Relaxed structures: R-3m RbLaO2(10-14) on Pm-3m SrTiO3(110)

3 cells of RbLaO2(10-14) on 4 of SrTiO3(110), with [20-2-1] along [001]; the film is strained by +0.2% and −1.2% in the plane and +0.5% along its normal. The learned potential PET-MAD placed the film on the substrate, for up to three pairs of terminations. DFT then relaxed up to 6 Å on each side of the interface, with the rest of the substrate held and the rest of the film rigid, and the same atoms of each slab alone.

The interface (21 La, 126 O, 21 Rb, 28 Sr and 28 Ti atoms), relaxed in r2SCAN+rVV10:
224
Lattice="7.804 0 0 0 11.0365 0 0 0 51.2" pbc="T T F"
O 1.954 4.438 6.749
O 5.856 4.438 6.749
O 1.954 9.956 6.749
O 5.856 9.956 6.749
O 0.002 2.602 7.655
O 3.904 2.602 7.655
O 0.002 8.12 7.655
O 3.904 8.12 7.655
Sr 0.002 0.075 7.831
Sr 3.904 0.075 7.831
Ti 1.952 3.034 7.778
Ti 5.854 3.034 7.778
Sr 0.002 5.593 7.831
Sr 3.904 5.593 7.831
Ti 1.952 8.552 7.778
Ti 5.854 8.552 7.778
O 1.952 1.203 9.068
O 5.854 1.203 9.068
O 1.952 6.721 9.068
O 5.854 6.721 9.068
O 1.951 3.964 9.328
O 5.853 3.964 9.328
O 1.951 9.482 9.328
O 5.853 9.482 9.328
Ti 1.953 0.065 10.555
Ti 5.855 0.065 10.555
Sr 0.001 2.793 10.601
Sr 3.903 2.793 10.601
O 0 5.502 10.563
O 3.902 5.502 10.563
Ti 1.953 5.583 10.555
Ti 5.855 5.583 10.555
Sr 0.001 8.312 10.601
Sr 3.903 8.312 10.601
O 0 11.02 10.563
O 3.902 11.02 10.563
O 1.951 1.38 11.948
O 5.853 1.38 11.948
O 1.951 4.139 11.948
O 5.853 4.139 11.948
O 1.951 6.898 11.948
O 5.853 6.898 11.948
O 1.951 9.657 11.948
O 5.853 9.657 11.948
Sr 0 0 13.327
Sr 3.902 0 13.327
O 0 2.759 13.327
Ti 1.951 2.759 13.327
O 3.902 2.759 13.327
Ti 5.853 2.759 13.327
Sr 0 5.518 13.327
Sr 3.902 5.518 13.327
O 0 8.277 13.327
Ti 1.951 8.277 13.327
O 3.902 8.277 13.327
Ti 5.853 8.277 13.327
O 1.951 1.38 14.707
O 5.853 1.38 14.707
O 1.951 4.139 14.707
O 5.853 4.139 14.707
O 1.951 6.898 14.707
O 5.853 6.898 14.707
O 1.951 9.657 14.707
O 5.853 9.657 14.707
O 0 0 16.087
Ti 1.951 0 16.087
O 3.902 0 16.087
Ti 5.853 0 16.087
Sr 0 2.759 16.087
Sr 3.902 2.759 16.087
O 0 5.518 16.087
Ti 1.951 5.518 16.087
O 3.902 5.518 16.087
Ti 5.853 5.518 16.087
Sr 0 8.277 16.087
Sr 3.902 8.277 16.087
O 1.951 1.38 17.466
O 5.853 1.38 17.466
O 1.951 4.139 17.466
O 5.853 4.139 17.466
O 1.951 6.898 17.466
O 5.853 6.898 17.466
O 1.951 9.657 17.466
O 5.853 9.657 17.466
Sr 0 0 18.846
Sr 3.902 0 18.846
O 0 2.759 18.846
Ti 1.951 2.759 18.846
O 3.902 2.759 18.846
Ti 5.853 2.759 18.846
Sr 0 5.518 18.846
Sr 3.902 5.518 18.846
O 0 8.277 18.846
Ti 1.951 8.277 18.846
O 3.902 8.277 18.846
Ti 5.853 8.277 18.846
O 1.986 4.159 20.15
O 5.822 4.152 20.165
O 1.97 9.685 20.15
O 5.835 9.679 20.162
O 1.918 1.403 20.297
O 5.889 1.4 20.297
O 1.949 6.932 20.309
O 5.859 6.93 20.31
Sr 3.902 2.764 21.513
O 0.001 5.432 21.518
Sr 3.903 8.251 21.493
Ti 1.94 0.026 21.608
O 3.907 0.014 21.587
Ti 5.861 0.024 21.605
Sr 7.803 2.771 21.56
O 3.909 5.525 21.647
Ti 5.877 5.544 21.649
Sr 0.002 8.246 21.584
O -0.001 10.908 21.613
Ti 1.923 5.544 21.654
O 1.995 3.858 22.747
O 5.807 3.872 22.784
O 2.047 9.398 22.764
O 5.76 9.409 22.792
O 1.903 1.074 23.16
O 5.904 1.082 23.168
O 1.878 6.603 23.192
O 5.94 6.606 23.199
Ti 1.945 2.91 24.275
Ti 5.856 2.883 24.281
Sr 3.916 5.487 24.334
O 0.013 8.217 24.339
Ti 1.971 8.441 24.278
Ti 5.838 8.42 24.286
Sr 3.914 10.988 24.277
O 3.894 2.461 24.38
O 0 2.557 24.402
O 3.901 7.982 24.44
Sr 0.005 10.962 24.449
Sr 7.785 5.617 24.939
O 5.763 4.22 25.443
O 2.024 4.278 25.376
O 2.025 9.809 25.404
O 5.807 9.755 25.454
O 7.448 6.261 27.209
Rb 2.143 0.664 27.93
Rb 2.148 8.167 27.854
O 7.528 2.533 28.002
La 6.005 4.347 27.998
La 6.034 8.159 27.991
Rb 2.112 4.314 28.057
O 7.57 9.918 28.112
La 6.085 0.694 28.154
O 4.446 2.527 28.326
O 4.437 6.251 28.26
O 4.427 9.921 28.366
O 5.87 4.422 30.421
O 5.891 8.039 30.366
O 5.862 0.715 30.481
La 4.25 2.561 30.726
Rb 0.385 6.248 30.686
La 4.256 6.236 30.672
La 4.24 9.898 30.725
Rb 0.355 2.541 30.753
Rb 0.356 9.904 30.787
O 2.678 0.714 30.972
O 2.66 4.399 30.974
O 2.654 8.062 30.966
O 4.084 2.545 33.184
O 4.084 6.223 33.184
O 4.084 9.902 33.184
La 2.484 0.715 33.428
Rb 6.383 0.719 33.43
La 2.484 4.394 33.428
Rb 6.383 4.398 33.43
La 2.484 8.073 33.428
Rb 6.383 8.077 33.43
O 0.878 2.565 33.672
O 0.878 6.244 33.672
O 0.878 9.922 33.672
O 2.3 0.705 35.886
O 2.3 4.384 35.886
O 2.3 8.063 35.886
La 0.7 2.555 36.13
Rb 4.599 2.558 36.132
La 0.7 6.233 36.13
Rb 4.599 6.237 36.132
La 0.7 9.912 36.13
Rb 4.599 9.916 36.132
O 6.898 0.725 36.373
O 6.898 4.404 36.373
O 6.898 8.083 36.373
O 0.515 2.545 38.588
O 0.515 6.223 38.588
O 0.515 9.902 38.588
Rb 2.814 0.719 38.833
La 6.719 0.715 38.832
Rb 2.814 4.398 38.833
La 6.719 4.394 38.832
Rb 2.814 8.077 38.833
La 6.719 8.073 38.832
O 5.113 2.565 39.075
O 5.113 6.244 39.075
O 5.113 9.922 39.075
O 6.556 0.719 41.284
O 6.556 4.398 41.284
O 6.556 8.077 41.284
Rb 1.016 2.56 41.502
Rb 1.016 6.239 41.502
Rb 1.016 9.918 41.502
La 4.989 2.558 41.567
La 4.989 6.237 41.567
La 4.989 9.916 41.567
O 3.358 0.722 41.795
O 3.358 4.4 41.795
O 3.358 8.079 41.795
O 4.758 2.557 43.944
O 4.758 6.236 43.944
O 4.758 9.915 43.944
La 3.086 0.722 44.13
La 3.086 4.401 44.13
La 3.086 8.079 44.13
O 1.619 2.555 44.247
O 1.619 6.233 44.247
O 1.619 9.912 44.247
Rb 7.061 0.719 44.451
Rb 7.061 4.397 44.451
Rb 7.061 8.076 44.451

The strained slab of R-3m RbLaO2(10-14) alone (21 La, 42 O and 21 Rb atoms), relaxed in r2SCAN+rVV10:
84
Lattice="7.804 0 0 0 11.0365 0 0 0 30.24" pbc="T T F"
Rb 2.216 0.696 6.858
Rb 2.216 4.375 6.858
Rb 2.216 8.054 6.858
O 7.656 2.537 6.996
O 7.656 6.216 6.996
O 7.656 9.895 6.996
La 6.181 0.698 7.119
La 6.181 4.376 7.119
La 6.181 8.055 7.119
O 4.533 2.536 7.286
O 4.533 6.215 7.286
O 4.533 9.893 7.286
O 5.926 0.697 9.44
O 5.926 4.376 9.44
O 5.926 8.055 9.44
La 4.291 2.536 9.69
La 4.291 6.215 9.69
La 4.291 9.894 9.69
Rb 0.436 2.537 9.754
Rb 0.436 6.216 9.754
Rb 0.436 9.895 9.754
O 2.727 0.697 9.947
O 2.727 4.375 9.947
O 2.727 8.054 9.947
O 4.151 2.528 12.173
O 4.151 6.207 12.173
O 4.151 9.885 12.173
La 2.551 0.698 12.417
Rb 6.45 0.702 12.419
La 2.551 4.377 12.417
Rb 6.45 4.381 12.419
La 2.551 8.056 12.417
Rb 6.45 8.06 12.419
O 0.945 2.548 12.661
O 0.945 6.227 12.661
O 0.945 9.905 12.661
O 2.366 0.688 14.875
O 2.366 4.367 14.875
O 2.366 8.046 14.875
La 0.766 2.538 15.119
Rb 4.665 2.541 15.121
La 0.766 6.216 15.119
Rb 4.665 6.22 15.121
La 0.766 9.895 15.119
Rb 4.665 9.899 15.121
O 6.965 0.708 15.362
O 6.965 4.387 15.362
O 6.965 8.066 15.362
O 0.582 2.528 17.577
O 0.582 6.207 17.577
O 0.582 9.885 17.577
Rb 2.881 0.702 17.822
La 6.786 0.698 17.821
Rb 2.881 4.381 17.822
La 6.786 4.377 17.821
Rb 2.881 8.06 17.822
La 6.786 8.056 17.821
O 5.18 2.548 18.064
O 5.18 6.227 18.064
O 5.18 9.905 18.064
O 6.623 0.702 20.273
O 6.623 4.381 20.273
O 6.623 8.06 20.273
Rb 1.083 2.543 20.491
Rb 1.083 6.222 20.491
Rb 1.083 9.901 20.491
La 5.056 2.541 20.556
La 5.056 6.22 20.556
La 5.056 9.899 20.556
O 3.425 0.705 20.784
O 3.425 4.383 20.784
O 3.425 8.062 20.784
O 4.824 2.54 22.933
O 4.824 6.219 22.933
O 4.824 9.898 22.933
La 3.153 0.705 23.119
La 3.153 4.383 23.119
La 3.153 8.062 23.119
O 1.686 2.538 23.236
O 1.686 6.216 23.236
O 1.686 9.895 23.236
Rb 7.128 0.702 23.44
Rb 7.128 4.38 23.44
Rb 7.128 8.059 23.44
